Relaxed structures from a DFT study of these cases:
- a 2-atom Ni cluster on Rh(111)
- a single Ni adatom on Rh(111)
- a 3-atom Ni cluster on Rh(111)
- a 4-atom Ni cluster on Rh(111)
- a 5-atom Ni cluster on Rh(111)
- a 6-atom Ni cluster on Rh(111)

They can include metastable forms and reference structures, such as a clean host or a free molecule. Learned potentials proposed many of the starting structures, and made any amorphous part.

A slab (Ni5Rh64, net moment 4.1 μB), relaxed in r2SCAN+rVV10 with the first 32 atoms held:
69
Lattice="10.7147 0 0 5.3573 9.2792 0 0 0 25.1" pbc="T T F"
Rh 1.339 0.774 2
Rh 4.019 0.774 2
Rh 6.696 0.774 2
Rh 9.376 0.774 2
Rh 2.679 3.093 2
Rh 5.357 3.093 2
Rh 8.036 3.093 2
Rh 10.715 3.093 2
Rh 4.019 5.412 2
Rh 6.696 5.412 2
Rh 9.376 5.412 2
Rh 12.054 5.412 2
Rh 5.357 7.732 2
Rh 8.036 7.732 2
Rh 10.715 7.732 2
Rh 13.393 7.732 2
Rh 2.679 1.546 4.187
Rh 5.357 1.546 4.187
Rh 8.036 1.546 4.187
Rh 10.715 1.546 4.187
Rh 4.019 3.866 4.187
Rh 6.696 3.866 4.187
Rh 9.376 3.866 4.187
Rh 12.054 3.866 4.187
Rh 5.357 6.186 4.187
Rh 8.036 6.186 4.187
Rh 10.715 6.186 4.187
Rh 13.393 6.186 4.187
Rh 6.696 8.506 4.187
Rh 9.376 8.506 4.187
Rh 12.054 8.506 4.187
Rh 14.733 8.506 4.187
Rh 8.036 0 6.346
Rh 4.016 2.32 6.341
Rh 6.699 2.318 6.342
Rh 9.375 2.317 6.349
Rh 12.049 2.32 6.329
Rh 8.035 4.638 6.346
Rh 10.722 4.635 6.339
Rh 13.39 4.644 6.329
Rh 9.376 6.961 6.346
Rh 12.057 6.96 6.349
Rh 10.717 9.278 6.342
Rh 0 0.002 6.351
Rh 2.685 0.011 6.352
Rh 5.351 4.628 6.352
Rh 4.016 6.958 6.351
Rh 6.694 6.961 6.352
Rh 1.342 0.727 8.545
Rh 6.696 0.773 8.502
Rh 2.671 3.097 8.484
Rh 8.02 3.091 8.511
Rh 10.665 3.123 8.544
Rh 4.059 5.434 8.545
Rh 6.7 5.413 8.51
Rh 9.363 5.42 8.502
Rh 12.003 5.44 8.544
Rh 5.352 7.735 8.519
Rh 8.037 7.729 8.51
Rh 10.708 7.747 8.511
Rh 4.027 0.764 8.557
Rh 9.374 0.774 8.554
Rh 5.369 3.089 8.557
Rh 13.392 7.733 8.554
Ni 2.637 1.715 10.474
Ni 10.94 1.684 10.456
Ni 3.851 3.819 10.474
Ni 12.14 3.817 10.495
Ni 13.386 5.923 10.455

A slab (Ni5Rh64, net moment 4.6 μB), relaxed in RPBE with the first 32 atoms held:
69
Lattice="10.9002 0 0 5.4501 9.4399 0 0 0 25.5347" pbc="T T F"
Rh 1.362 0.787 2.035
Rh 4.088 0.787 2.035
Rh 6.812 0.787 2.035
Rh 9.538 0.787 2.035
Rh 2.725 3.147 2.035
Rh 5.45 3.147 2.035
Rh 8.175 3.147 2.035
Rh 10.9 3.147 2.035
Rh 4.088 5.506 2.035
Rh 6.812 5.506 2.035
Rh 9.538 5.506 2.035
Rh 12.262 5.506 2.035
Rh 5.45 7.866 2.035
Rh 8.175 7.866 2.035
Rh 10.9 7.866 2.035
Rh 13.625 7.866 2.035
Rh 2.725 1.573 4.259
Rh 5.45 1.573 4.259
Rh 8.175 1.573 4.259
Rh 10.9 1.573 4.259
Rh 4.088 3.933 4.259
Rh 6.812 3.933 4.259
Rh 9.538 3.933 4.259
Rh 12.262 3.933 4.259
Rh 5.45 6.293 4.259
Rh 8.175 6.293 4.259
Rh 10.9 6.293 4.259
Rh 13.625 6.293 4.259
Rh 6.812 8.653 4.259
Rh 9.538 8.653 4.259
Rh 12.262 8.653 4.259
Rh 14.988 8.653 4.259
Rh 5.448 0.001 6.444
Rh 1.363 2.362 6.442
Rh 6.811 2.361 6.444
Rh 2.723 4.718 6.442
Rh 8.172 4.721 6.443
Rh 9.535 7.082 6.443
Rh 12.264 7.079 6.45
Rh 0.003 0.002 6.455
Rh 2.725 0.009 6.463
Rh 4.082 2.363 6.452
Rh 9.539 2.359 6.45
Rh 5.442 4.715 6.464
Rh 10.907 4.716 6.46
Rh 4.087 7.076 6.455
Rh 6.81 7.081 6.451
Rh 13.628 9.438 6.454
Rh 6.817 0.784 8.633
Rh 2.723 3.148 8.614
Rh 8.158 3.144 8.638
Rh 6.822 5.507 8.645
Rh 9.52 5.517 8.637
Rh 8.179 7.858 8.645
Rh 10.894 7.882 8.638
Rh 1.37 0.735 8.681
Rh 4.102 0.773 8.689
Rh 9.539 0.787 8.689
Rh 5.469 3.14 8.689
Rh 10.848 3.181 8.673
Rh 4.137 5.526 8.681
Rh 12.207 5.534 8.673
Rh 5.448 7.867 8.652
Rh 13.625 7.865 8.689
Ni 2.676 1.744 10.636
Ni 11.115 1.718 10.617
Ni 3.915 3.891 10.635
Ni 13.607 6.035 10.617
Ni 12.351 3.882 10.652

A slab (Ni5Rh64, net moment 4.6 μB), relaxed in r2SCAN+rVV10 with the first 32 atoms held:
69
Lattice="10.7147 0 0 5.3573 9.2792 0 0 0 25.1" pbc="T T F"
Rh 1.339 0.774 2
Rh 4.019 0.774 2
Rh 6.696 0.774 2
Rh 9.376 0.774 2
Rh 2.679 3.093 2
Rh 5.357 3.093 2
Rh 8.036 3.093 2
Rh 10.715 3.093 2
Rh 4.019 5.412 2
Rh 6.696 5.412 2
Rh 9.376 5.412 2
Rh 12.054 5.412 2
Rh 5.357 7.732 2
Rh 8.036 7.732 2
Rh 10.715 7.732 2
Rh 13.393 7.732 2
Rh 2.679 1.546 4.187
Rh 5.357 1.546 4.187
Rh 8.036 1.546 4.187
Rh 10.715 1.546 4.187
Rh 4.019 3.866 4.187
Rh 6.696 3.866 4.187
Rh 9.376 3.866 4.187
Rh 12.054 3.866 4.187
Rh 5.357 6.186 4.187
Rh 8.036 6.186 4.187
Rh 10.715 6.186 4.187
Rh 13.393 6.186 4.187
Rh 6.696 8.506 4.187
Rh 9.376 8.506 4.187
Rh 12.054 8.506 4.187
Rh 14.733 8.506 4.187
Rh 2.68 0.001 6.347
Rh 5.357 0.003 6.348
Rh 8.035 0.001 6.347
Rh 4.021 2.314 6.345
Rh 6.694 2.314 6.345
Rh 2.685 4.638 6.331
Rh 8.03 4.638 6.331
Rh 10.714 4.647 6.325
Rh 9.378 6.969 6.332
Rh 12.051 6.969 6.332
Rh 0 0.001 6.351
Rh 1.341 2.324 6.352
Rh 9.373 2.324 6.352
Rh 5.357 4.645 6.356
Rh 6.702 6.957 6.355
Rh 14.727 6.957 6.355
Rh 1.344 0.758 8.513
Rh 4.014 0.783 8.508
Rh 6.701 0.783 8.509
Rh 9.37 0.757 8.513
Rh 10.714 3.043 8.544
Rh 5.357 3.094 8.507
Rh 4.024 5.406 8.521
Rh 6.69 5.405 8.521
Rh 9.357 5.389 8.457
Rh 12.072 5.389 8.457
Rh 5.357 7.728 8.513
Rh 10.714 7.772 8.521
Rh 2.677 3.087 8.559
Rh 8.037 3.087 8.559
Rh 8.028 7.737 8.559
Rh 13.401 7.737 8.558
Ni 9.528 4.099 10.486
Ni 11.9 4.099 10.486
Ni 9.528 6.728 10.46
Ni 11.9 6.729 10.46
Ni 10.715 5.429 11.972

A slab (Ni5Rh64, net moment 5.3 μB), relaxed in RPBE with the first 32 atoms held:
69
Lattice="10.9002 0 0 5.4501 9.4399 0 0 0 25.5347" pbc="T T F"
Rh 1.362 0.787 2.035
Rh 4.088 0.787 2.035
Rh 6.812 0.787 2.035
Rh 9.538 0.787 2.035
Rh 2.725 3.147 2.035
Rh 5.45 3.147 2.035
Rh 8.175 3.147 2.035
Rh 10.9 3.147 2.035
Rh 4.088 5.506 2.035
Rh 6.812 5.506 2.035
Rh 9.538 5.506 2.035
Rh 12.262 5.506 2.035
Rh 5.45 7.866 2.035
Rh 8.175 7.866 2.035
Rh 10.9 7.866 2.035
Rh 13.625 7.866 2.035
Rh 2.725 1.573 4.259
Rh 5.45 1.573 4.259
Rh 8.175 1.573 4.259
Rh 10.9 1.573 4.259
Rh 4.088 3.933 4.259
Rh 6.812 3.933 4.259
Rh 9.538 3.933 4.259
Rh 12.262 3.933 4.259
Rh 5.45 6.293 4.259
Rh 8.175 6.293 4.259
Rh 10.9 6.293 4.259
Rh 13.625 6.293 4.259
Rh 6.812 8.653 4.259
Rh 9.538 8.653 4.259
Rh 12.262 8.653 4.259
Rh 14.988 8.653 4.259
Rh 5.45 0 6.445
Rh 4.088 2.356 6.448
Rh 6.812 2.356 6.448
Rh 2.725 4.718 6.44
Rh 5.45 4.728 6.45
Rh 8.174 4.718 6.44
Rh 10.9 4.72 6.427
Rh 9.54 7.082 6.448
Rh 12.26 7.082 6.448
Rh 5.45 9.437 6.449
Rh 8.176 9.436 6.449
Rh 13.624 9.436 6.449
Rh 1.364 2.359 6.458
Rh 9.536 2.359 6.458
Rh 6.818 7.08 6.461
Rh 14.982 7.08 6.461
Rh 1.368 0.763 8.647
Rh 4.083 0.804 8.639
Rh 6.817 0.804 8.639
Rh 9.532 0.763 8.647
Rh 5.45 3.15 8.636
Rh 9.524 5.484 8.59
Rh 12.276 5.484 8.59
Rh 5.45 7.86 8.646
Rh 2.717 3.14 8.699
Rh 8.183 3.14 8.699
Rh 10.9 3.087 8.678
Rh 4.096 5.497 8.653
Rh 6.804 5.497 8.652
Rh 8.174 7.868 8.7
Rh 10.9 7.923 8.664
Rh 13.626 7.868 8.7
Ni 9.681 4.17 10.645
Ni 12.119 4.17 10.645
Ni 9.688 6.815 10.621
Ni 12.112 6.815 10.621
Ni 10.9 5.504 12.19

A slab (Ni6Rh64, net moment 3.9 μB), relaxed in PBEsol with the first 32 atoms held:
70
Lattice="10.692 0 0 5.346 9.2596 0 0 0 25.047" pbc="T T F"
Rh 1.336 0.772 1.996
Rh 4.01 0.772 1.996
Rh 6.682 0.772 1.996
Rh 9.356 0.772 1.996
Rh 2.673 3.087 1.996
Rh 5.346 3.087 1.996
Rh 8.019 3.087 1.996
Rh 10.692 3.087 1.996
Rh 4.01 5.401 1.996
Rh 6.682 5.401 1.996
Rh 9.356 5.401 1.996
Rh 12.028 5.401 1.996
Rh 5.346 7.716 1.996
Rh 8.019 7.716 1.996
Rh 10.692 7.716 1.996
Rh 13.365 7.716 1.996
Rh 2.673 1.543 4.178
Rh 5.346 1.543 4.178
Rh 8.019 1.543 4.178
Rh 10.692 1.543 4.178
Rh 4.01 3.858 4.178
Rh 6.682 3.858 4.178
Rh 9.356 3.858 4.178
Rh 12.028 3.858 4.178
Rh 5.346 6.173 4.178
Rh 8.019 6.173 4.178
Rh 10.692 6.173 4.178
Rh 13.365 6.173 4.178
Rh 6.682 8.488 4.178
Rh 9.356 8.488 4.178
Rh 12.028 8.488 4.178
Rh 14.702 8.488 4.178
Rh 0.002 0 6.335
Rh 2.673 0 6.334
Rh 5.346 0.001 6.328
Rh 8.021 0.001 6.328
Rh 1.337 2.315 6.347
Rh 4.01 2.317 6.335
Rh 6.683 2.321 6.344
Rh 9.357 2.317 6.335
Rh 2.675 4.63 6.334
Rh 5.35 4.632 6.326
Rh 8.017 4.632 6.326
Rh 10.692 4.63 6.335
Rh 4.015 6.942 6.344
Rh 6.684 6.942 6.326
Rh 9.351 6.942 6.344
Rh 12.03 6.944 6.328
Rh 6.684 5.402 8.434
Rh 1.338 0.769 8.532
Rh 4.007 0.774 8.489
Rh 6.684 0.758 8.48
Rh 9.36 0.774 8.49
Rh 5.356 3.036 8.509
Rh 8.011 3.036 8.51
Rh 2.678 3.089 8.532
Rh 10.69 3.089 8.532
Rh 3.971 5.435 8.509
Rh 9.397 5.436 8.509
Rh 12.03 5.398 8.489
Rh 5.298 7.735 8.51
Rh 8.069 7.735 8.509
Rh 10.706 7.724 8.48
Rh 13.354 7.724 8.48
Ni 4.26 4.003 10.404
Ni 6.685 4.005 10.432
Ni 9.109 4.003 10.403
Ni 5.474 6.101 10.432
Ni 7.895 6.101 10.431
Ni 6.685 8.202 10.403

A slab (Ni6Rh64, net moment 5.6 μB), relaxed in PBEsol with the first 32 atoms held:
70
Lattice="10.692 0 0 5.346 9.2596 0 0 0 25.047" pbc="T T F"
Rh 1.336 0.772 1.996
Rh 4.01 0.772 1.996
Rh 6.682 0.772 1.996
Rh 9.356 0.772 1.996
Rh 2.673 3.087 1.996
Rh 5.346 3.087 1.996
Rh 8.019 3.087 1.996
Rh 10.692 3.087 1.996
Rh 4.01 5.401 1.996
Rh 6.682 5.401 1.996
Rh 9.356 5.401 1.996
Rh 12.028 5.401 1.996
Rh 5.346 7.716 1.996
Rh 8.019 7.716 1.996
Rh 10.692 7.716 1.996
Rh 13.365 7.716 1.996
Rh 2.673 1.543 4.178
Rh 5.346 1.543 4.178
Rh 8.019 1.543 4.178
Rh 10.692 1.543 4.178
Rh 4.01 3.858 4.178
Rh 6.682 3.858 4.178
Rh 9.356 3.858 4.178
Rh 12.028 3.858 4.178
Rh 5.346 6.173 4.178
Rh 8.019 6.173 4.178
Rh 10.692 6.173 4.178
Rh 13.365 6.173 4.178
Rh 6.682 8.488 4.178
Rh 9.356 8.488 4.178
Rh 12.028 8.488 4.178
Rh 14.702 8.488 4.178
Rh 1.345 2.312 6.331
Rh 4.01 2.313 6.341
Rh 6.676 2.312 6.331
Rh 9.356 2.315 6.323
Rh 2.673 4.63 6.328
Rh 5.347 4.63 6.328
Rh 8.019 4.638 6.331
Rh 10.694 4.638 6.331
Rh 4.01 6.946 6.328
Rh 6.686 6.946 6.341
Rh 12.027 6.946 6.341
Rh 9.356 6.951 6.348
Rh 5.353 9.255 6.331
Rh 8.025 9.257 6.348
Rh 10.688 9.257 6.348
Rh 13.359 9.255 6.331
Rh 4.011 5.402 8.42
Rh 1.332 0.776 8.491
Rh 4.01 0.762 8.546
Rh 6.689 0.775 8.493
Rh 9.357 0.79 8.475
Rh 2.622 3.062 8.498
Rh 5.4 3.062 8.498
Rh 8.036 3.078 8.475
Rh 10.678 3.078 8.475
Rh 6.732 5.37 8.498
Rh 9.357 5.396 8.491
Rh 11.982 5.369 8.498
Rh 8.029 7.722 8.547
Rh 10.683 7.723 8.546
Rh 5.343 7.775 8.498
Rh 13.37 7.775 8.498
Ni 4.01 2.607 10.393
Ni 2.798 4.704 10.409
Ni 5.22 4.703 10.409
Ni 4.008 6.8 10.409
Ni 6.429 6.799 10.394
Ni 12.278 6.801 10.392

A slab (Ni6Rh64, net moment 5.7 μB), relaxed in PBEsol with the first 32 atoms held:
70
Lattice="10.692 0 0 5.346 9.2596 0 0 0 25.047" pbc="T T F"
Rh 1.336 0.772 1.996
Rh 4.01 0.772 1.996
Rh 6.682 0.772 1.996
Rh 9.356 0.772 1.996
Rh 2.673 3.087 1.996
Rh 5.346 3.087 1.996
Rh 8.019 3.087 1.996
Rh 10.692 3.087 1.996
Rh 4.01 5.401 1.996
Rh 6.682 5.401 1.996
Rh 9.356 5.401 1.996
Rh 12.028 5.401 1.996
Rh 5.346 7.716 1.996
Rh 8.019 7.716 1.996
Rh 10.692 7.716 1.996
Rh 13.365 7.716 1.996
Rh 2.673 1.543 4.178
Rh 5.346 1.543 4.178
Rh 8.019 1.543 4.178
Rh 10.692 1.543 4.178
Rh 4.01 3.858 4.178
Rh 6.682 3.858 4.178
Rh 9.356 3.858 4.178
Rh 12.028 3.858 4.178
Rh 5.346 6.173 4.178
Rh 8.019 6.173 4.178
Rh 10.692 6.173 4.178
Rh 13.365 6.173 4.178
Rh 6.682 8.488 4.178
Rh 9.356 8.488 4.178
Rh 12.028 8.488 4.178
Rh 14.702 8.488 4.178
Rh 8.022 0.001 6.328
Rh 1.336 2.315 6.329
Rh 4.014 2.312 6.324
Rh 6.684 2.318 6.326
Rh 9.359 2.322 6.334
Rh 5.342 4.63 6.337
Rh 8.01 4.636 6.34
Rh 10.688 4.626 6.344
Rh 13.362 4.63 6.325
Rh 4.016 6.942 6.33
Rh 9.346 6.947 6.337
Rh 12.026 6.943 6.324
Rh 5.353 9.258 6.334
Rh 8.01 9.258 6.333
Rh 10.693 9.258 6.321
Rh 6.684 6.941 6.351
Rh 2.683 3.082 8.413
Rh 4.057 0.71 8.46
Rh 1.285 0.769 8.523
Rh 6.699 0.762 8.477
Rh 9.346 0.774 8.48
Rh 5.408 3.071 8.49
Rh 8.036 3.084 8.483
Rh 10.68 3.096 8.538
Rh 9.334 5.405 8.491
Rh 11.974 5.441 8.498
Rh 4.007 5.455 8.495
Rh 5.334 7.727 8.489
Rh 8.009 7.705 8.541
Rh 10.699 7.707 8.481
Rh 13.359 7.726 8.478
Rh 6.66 5.393 8.557
Ni 4.039 2.217 10.338
Ni 13.284 4.59 10.337
Ni 2.704 0.225 10.396
Ni 1.602 2.381 10.459
Ni 4.94 4.393 10.501
Ni 3.149 3.286 12.06

A slab (Ni6Rh64, net moment 5.2 μB), relaxed in r2SCAN+rVV10 with the first 32 atoms held:
70
Lattice="10.7147 0 0 5.3573 9.2792 0 0 0 25.1" pbc="T T F"
Rh 1.339 0.774 2
Rh 4.019 0.774 2
Rh 6.696 0.774 2
Rh 9.376 0.774 2
Rh 2.679 3.093 2
Rh 5.357 3.093 2
Rh 8.036 3.093 2
Rh 10.715 3.093 2
Rh 4.019 5.412 2
Rh 6.696 5.412 2
Rh 9.376 5.412 2
Rh 12.054 5.412 2
Rh 5.357 7.732 2
Rh 8.036 7.732 2
Rh 10.715 7.732 2
Rh 13.393 7.732 2
Rh 2.679 1.546 4.187
Rh 5.357 1.546 4.187
Rh 8.036 1.546 4.187
Rh 10.715 1.546 4.187
Rh 4.019 3.866 4.187
Rh 6.696 3.866 4.187
Rh 9.376 3.866 4.187
Rh 12.054 3.866 4.187
Rh 5.357 6.186 4.187
Rh 8.036 6.186 4.187
Rh 10.715 6.186 4.187
Rh 13.393 6.186 4.187
Rh 6.696 8.506 4.187
Rh 9.376 8.506 4.187
Rh 12.054 8.506 4.187
Rh 14.733 8.506 4.187
Rh 5.353 0.002 6.348
Rh 8.04 0.002 6.348
Rh 1.339 2.32 6.347
Rh 6.697 2.328 6.339
Rh 5.357 4.639 6.333
Rh 8.036 4.639 6.333
Rh 4.025 6.955 6.339
Rh 6.697 6.959 6.333
Rh 9.368 6.955 6.339
Rh 12.054 6.954 6.348
Rh 0.003 0.002 6.352
Rh 2.675 0.002 6.352
Rh 4.014 2.321 6.352
Rh 9.379 2.321 6.352
Rh 2.678 4.635 6.352
Rh 10.715 4.636 6.352
Rh 4.014 0.775 8.52
Rh 6.697 0.764 8.503
Rh 9.379 0.775 8.52
Rh 5.363 3.046 8.549
Rh 8.03 3.046 8.549
Rh 3.98 5.441 8.549
Rh 6.696 5.413 8.497
Rh 9.413 5.441 8.549
Rh 12.054 5.408 8.52
Rh 10.723 7.737 8.503
Rh 13.385 7.737 8.503
Rh 5.314 7.751 8.549
Rh 8.08 7.751 8.549
Rh 1.339 0.772 8.558
Rh 2.68 3.093 8.558
Rh 10.713 3.094 8.558
Ni 4.253 4.002 10.458
Ni 6.697 4.004 10.498
Ni 9.141 4.001 10.458
Ni 5.477 6.117 10.498
Ni 7.916 6.117 10.498
Ni 6.697 8.235 10.458

A slab (Ni6Rh64, net moment 5.5 μB), relaxed in RPBE with the first 32 atoms held:
70
Lattice="10.9002 0 0 5.4501 9.4399 0 0 0 25.5347" pbc="T T F"
Rh 1.362 0.787 2.035
Rh 4.088 0.787 2.035
Rh 6.812 0.787 2.035
Rh 9.538 0.787 2.035
Rh 2.725 3.147 2.035
Rh 5.45 3.147 2.035
Rh 8.175 3.147 2.035
Rh 10.9 3.147 2.035
Rh 4.088 5.506 2.035
Rh 6.812 5.506 2.035
Rh 9.538 5.506 2.035
Rh 12.262 5.506 2.035
Rh 5.45 7.866 2.035
Rh 8.175 7.866 2.035
Rh 10.9 7.866 2.035
Rh 13.625 7.866 2.035
Rh 2.725 1.573 4.259
Rh 5.45 1.573 4.259
Rh 8.175 1.573 4.259
Rh 10.9 1.573 4.259
Rh 4.088 3.933 4.259
Rh 6.812 3.933 4.259
Rh 9.538 3.933 4.259
Rh 12.262 3.933 4.259
Rh 5.45 6.293 4.259
Rh 8.175 6.293 4.259
Rh 10.9 6.293 4.259
Rh 13.625 6.293 4.259
Rh 6.812 8.653 4.259
Rh 9.538 8.653 4.259
Rh 12.262 8.653 4.259
Rh 14.988 8.653 4.259
Rh 5.449 0.001 6.445
Rh 8.177 0.001 6.445
Rh 5.455 4.723 6.445
Rh 8.17 4.723 6.444
Rh 6.813 7.074 6.444
Rh 12.263 7.078 6.445
Rh 1.363 2.36 6.463
Rh 4.089 2.362 6.452
Rh 6.813 2.37 6.463
Rh 9.537 2.362 6.452
Rh 2.728 4.72 6.452
Rh 10.898 4.72 6.452
Rh 4.096 7.075 6.463
Rh 9.529 7.075 6.463
Rh 5.451 9.438 6.452
Rh 8.174 9.438 6.452
Rh 4.085 0.788 8.647
Rh 6.813 0.772 8.639
Rh 9.541 0.788 8.647
Rh 6.813 5.506 8.62
Rh 12.263 5.503 8.647
Rh 10.913 7.874 8.639
Rh 13.613 7.874 8.639
Rh 1.363 0.785 8.689
Rh 2.727 3.147 8.688
Rh 5.455 3.095 8.681
Rh 8.171 3.095 8.681
Rh 10.899 3.147 8.688
Rh 4.045 5.536 8.681
Rh 9.58 5.536 8.681
Rh 5.403 7.888 8.681
Rh 8.222 7.888 8.681
Ni 4.332 4.074 10.633
Ni 9.293 4.075 10.632
Ni 6.813 8.37 10.632
Ni 6.813 4.07 10.658
Ni 5.569 6.225 10.658
Ni 8.057 6.225 10.658

A slab (Ni6Rh64, net moment 6 μB), relaxed in r2SCAN+rVV10 with the first 32 atoms held:
70
Lattice="10.7147 0 0 5.3573 9.2792 0 0 0 25.1" pbc="T T F"
Rh 1.339 0.774 2
Rh 4.019 0.774 2
Rh 6.696 0.774 2
Rh 9.376 0.774 2
Rh 2.679 3.093 2
Rh 5.357 3.093 2
Rh 8.036 3.093 2
Rh 10.715 3.093 2
Rh 4.019 5.412 2
Rh 6.696 5.412 2
Rh 9.376 5.412 2
Rh 12.054 5.412 2
Rh 5.357 7.732 2
Rh 8.036 7.732 2
Rh 10.715 7.732 2
Rh 13.393 7.732 2
Rh 2.679 1.546 4.187
Rh 5.357 1.546 4.187
Rh 8.036 1.546 4.187
Rh 10.715 1.546 4.187
Rh 4.019 3.866 4.187
Rh 6.696 3.866 4.187
Rh 9.376 3.866 4.187
Rh 12.054 3.866 4.187
Rh 5.357 6.186 4.187
Rh 8.036 6.186 4.187
Rh 10.715 6.186 4.187
Rh 13.393 6.186 4.187
Rh 6.696 8.506 4.187
Rh 9.376 8.506 4.187
Rh 12.054 8.506 4.187
Rh 14.733 8.506 4.187
Rh 2.668 -0.001 6.344
Rh 1.343 2.321 6.346
Rh 4.02 2.318 6.335
Rh 6.696 2.322 6.343
Rh 13.391 4.644 6.332
Rh 4.023 6.958 6.348
Rh 9.367 6.961 6.35
Rh 12.053 6.96 6.34
Rh 10.716 9.276 6.333
Rh 8.039 0.003 6.355
Rh 9.38 2.325 6.356
Rh 5.351 4.638 6.354
Rh 8.026 4.642 6.357
Rh 10.713 4.629 6.355
Rh 6.692 6.957 6.357
Rh 5.364 9.275 6.351
Rh 4.057 0.715 8.481
Rh 6.706 0.766 8.507
Rh 9.366 0.776 8.512
Rh 2.698 3.092 8.482
Rh 5.41 3.073 8.535
Rh 8.048 3.093 8.514
Rh 9.351 5.413 8.519
Rh 4.011 5.466 8.519
Rh 11.994 5.453 8.509
Rh 5.349 7.74 8.515
Rh 10.716 7.723 8.506
Rh 13.386 7.74 8.51
Rh 1.283 0.778 8.573
Rh 10.709 3.105 8.578
Rh 6.675 5.407 8.59
Rh 8.024 7.704 8.562
Ni 2.706 0.176 10.434
Ni 4.075 2.171 10.409
Ni 13.279 4.657 10.386
Ni 1.63 2.366 10.548
Ni 4.907 4.395 10.568
Ni 3.275 3.38 12.116

A slab (Ni6Rh64, net moment 6.8 μB), relaxed in RPBE with the first 32 atoms held:
70
Lattice="10.9002 0 0 5.4501 9.4399 0 0 0 25.5347" pbc="T T F"
Rh 1.362 0.787 2.035
Rh 4.088 0.787 2.035
Rh 6.812 0.787 2.035
Rh 9.538 0.787 2.035
Rh 2.725 3.147 2.035
Rh 5.45 3.147 2.035
Rh 8.175 3.147 2.035
Rh 10.9 3.147 2.035
Rh 4.088 5.506 2.035
Rh 6.812 5.506 2.035
Rh 9.538 5.506 2.035
Rh 12.262 5.506 2.035
Rh 5.45 7.866 2.035
Rh 8.175 7.866 2.035
Rh 10.9 7.866 2.035
Rh 13.625 7.866 2.035
Rh 2.725 1.573 4.259
Rh 5.45 1.573 4.259
Rh 8.175 1.573 4.259
Rh 10.9 1.573 4.259
Rh 4.088 3.933 4.259
Rh 6.812 3.933 4.259
Rh 9.538 3.933 4.259
Rh 12.262 3.933 4.259
Rh 5.45 6.293 4.259
Rh 8.175 6.293 4.259
Rh 10.9 6.293 4.259
Rh 13.625 6.293 4.259
Rh 6.812 8.653 4.259
Rh 9.538 8.653 4.259
Rh 12.262 8.653 4.259
Rh 14.988 8.653 4.259
Rh 5.448 0 6.44
Rh 8.178 0.001 6.447
Rh 4.089 2.358 6.446
Rh 6.811 2.364 6.445
Rh 13.622 4.719 6.445
Rh 4.094 7.075 6.448
Rh 12.261 7.078 6.441
Rh 2.716 0 6.45
Rh 1.365 2.361 6.451
Rh 9.541 2.367 6.451
Rh 5.444 4.719 6.455
Rh 8.166 4.726 6.457
Rh 10.898 4.715 6.46
Rh 6.813 7.076 6.466
Rh 9.527 7.082 6.453
Rh 5.459 9.439 6.452
Rh 4.133 0.724 8.632
Rh 6.827 0.778 8.636
Rh 9.528 0.789 8.639
Rh 2.735 3.144 8.6
Rh 8.191 3.144 8.642
Rh 5.438 7.877 8.647
Rh 10.906 7.856 8.64
Rh 13.619 7.876 8.637
Rh 1.31 0.783 8.697
Rh 5.511 3.13 8.663
Rh 10.887 3.156 8.703
Rh 6.79 5.498 8.719
Rh 9.516 5.51 8.65
Rh 12.207 5.547 8.66
Rh 4.085 5.562 8.664
Rh 8.164 7.853 8.701
Ni 2.751 0.213 10.621
Ni 4.117 2.259 10.569
Ni 13.539 4.693 10.562
Ni 1.622 2.425 10.692
Ni 5.037 4.485 10.732
Ni 3.203 3.36 12.347
